Relaxed structures: Zr(0001) on CaF2(111) (fluorite structure)

The metal film is strained to fit the substrate, and the learned potential PET-MAD placed it. DFT then relaxed the substrate's upper half and the film's two nearest planes, with the rest of the film rigid.

The substrate's slab alone (27 Ca and 54 F atoms), relaxed in r2SCAN+rVV10:
81
Lattice="11.4894 0 0 5.7447 9.9501 0 0 0 29.4321" pbc="T T F"
F 3.834 2.212 5.5
F 7.664 2.212 5.5
F 11.494 2.212 5.5
F 5.749 5.528 5.5
F 9.579 5.528 5.5
F 13.409 5.528 5.5
F 7.664 8.845 5.5
F 11.494 8.845 5.5
F 15.324 8.845 5.5
Ca 1.916 1.104 6.313
Ca 5.746 1.104 6.313
Ca 9.576 1.104 6.313
Ca 3.831 4.42 6.313
Ca 7.661 4.42 6.313
Ca 11.491 4.42 6.313
Ca 5.746 7.737 6.313
Ca 9.576 7.737 6.313
Ca 13.406 7.737 6.313
F 0.002 0 7.116
F 3.832 0 7.116
F 7.662 0 7.116
F 1.917 3.316 7.116
F 5.747 3.316 7.116
F 9.577 3.316 7.116
F 3.832 6.633 7.116
F 7.662 6.633 7.116
F 11.492 6.633 7.116
F 1.915 1.105 8.659
F 5.745 1.105 8.659
F 9.575 1.105 8.659
F 3.83 4.422 8.659
F 7.66 4.422 8.659
F 11.49 4.422 8.659
F 5.745 7.739 8.659
F 9.575 7.739 8.659
F 13.405 7.739 8.659
Ca 0 0 9.454
Ca 3.83 0 9.454
Ca 7.66 0 9.454
Ca 1.915 3.317 9.454
Ca 5.745 3.317 9.454
Ca 9.575 3.317 9.454
Ca 3.83 6.633 9.454
Ca 7.66 6.633 9.454
Ca 11.489 6.633 9.454
F 3.83 2.211 10.252
F 7.659 2.211 10.252
F 11.489 2.211 10.252
F 5.745 5.528 10.252
F 9.574 5.528 10.252
F 13.404 5.528 10.252
F 7.659 8.845 10.252
F 11.489 8.845 10.252
F 15.319 8.845 10.252
F 1.913 3.314 11.797
F 5.743 3.314 11.797
F 9.573 3.314 11.797
F 3.828 6.631 11.797
F 7.658 6.631 11.797
F 11.488 6.631 11.797
F 5.743 9.947 11.797
F 9.573 9.947 11.797
F 13.403 9.947 11.797
Ca 3.825 2.21 12.597
Ca 7.655 2.21 12.597
Ca 11.485 2.21 12.597
Ca 5.74 5.526 12.597
Ca 9.57 5.526 12.597
Ca 13.4 5.526 12.597
Ca 7.655 8.843 12.597
Ca 11.485 8.843 12.597
Ca 15.315 8.843 12.597
F 1.911 1.103 13.413
F 5.741 1.103 13.413
F 9.571 1.103 13.413
F 3.826 4.42 13.413
F 7.656 4.42 13.413
F 11.486 4.42 13.413
F 5.741 7.736 13.413
F 9.571 7.736 13.413
F 13.401 7.736 13.413

The strained film alone (52 Zr atoms), relaxed in r2SCAN+rVV10:
52
Lattice="11.4894 0 0 5.7447 9.9501 0 0 0 29.4321" pbc="T T F"
Zr 3.227 0.597 15.656
Zr 6.321 1.363 15.656
Zr 9.414 2.128 15.656
Zr 12.507 2.894 15.656
Zr 4.111 3.659 15.656
Zr 7.204 4.424 15.656
Zr 10.298 5.19 15.656
Zr 13.391 5.955 15.656
Zr 4.995 6.721 15.656
Zr 8.088 7.486 15.656
Zr 11.181 8.251 15.656
Zr 14.275 9.017 15.656
Zr 5.879 9.782 15.656
Zr 4.99 0.089 18.111
Zr 8.083 0.855 18.111
Zr 11.177 1.62 18.111
Zr 2.781 2.385 18.111
Zr 5.874 3.151 18.111
Zr 8.967 3.916 18.111
Zr 12.06 4.682 18.111
Zr 3.664 5.447 18.111
Zr 6.758 6.212 18.111
Zr 9.851 6.978 18.111
Zr 12.944 7.743 18.111
Zr 16.038 8.508 18.111
Zr 7.641 9.274 18.111
Zr 3.217 0.604 20.804
Zr 6.31 1.37 20.804
Zr 9.404 2.135 20.804
Zr 12.497 2.9 20.804
Zr 4.101 3.666 20.804
Zr 7.194 4.431 20.804
Zr 10.287 5.196 20.804
Zr 13.381 5.962 20.804
Zr 4.985 6.727 20.804
Zr 8.078 7.493 20.804
Zr 11.171 8.258 20.804
Zr 14.264 9.024 20.804
Zr 5.868 9.789 20.804
Zr 4.985 0.094 23.373
Zr 8.078 0.859 23.373
Zr 11.171 1.625 23.373
Zr 2.775 2.39 23.373
Zr 5.868 3.155 23.373
Zr 8.962 3.921 23.373
Zr 12.055 4.686 23.373
Zr 3.659 5.452 23.373
Zr 6.752 6.217 23.373
Zr 9.846 6.982 23.373
Zr 12.939 7.748 23.373
Zr 16.032 8.513 23.373
Zr 7.636 9.279 23.373
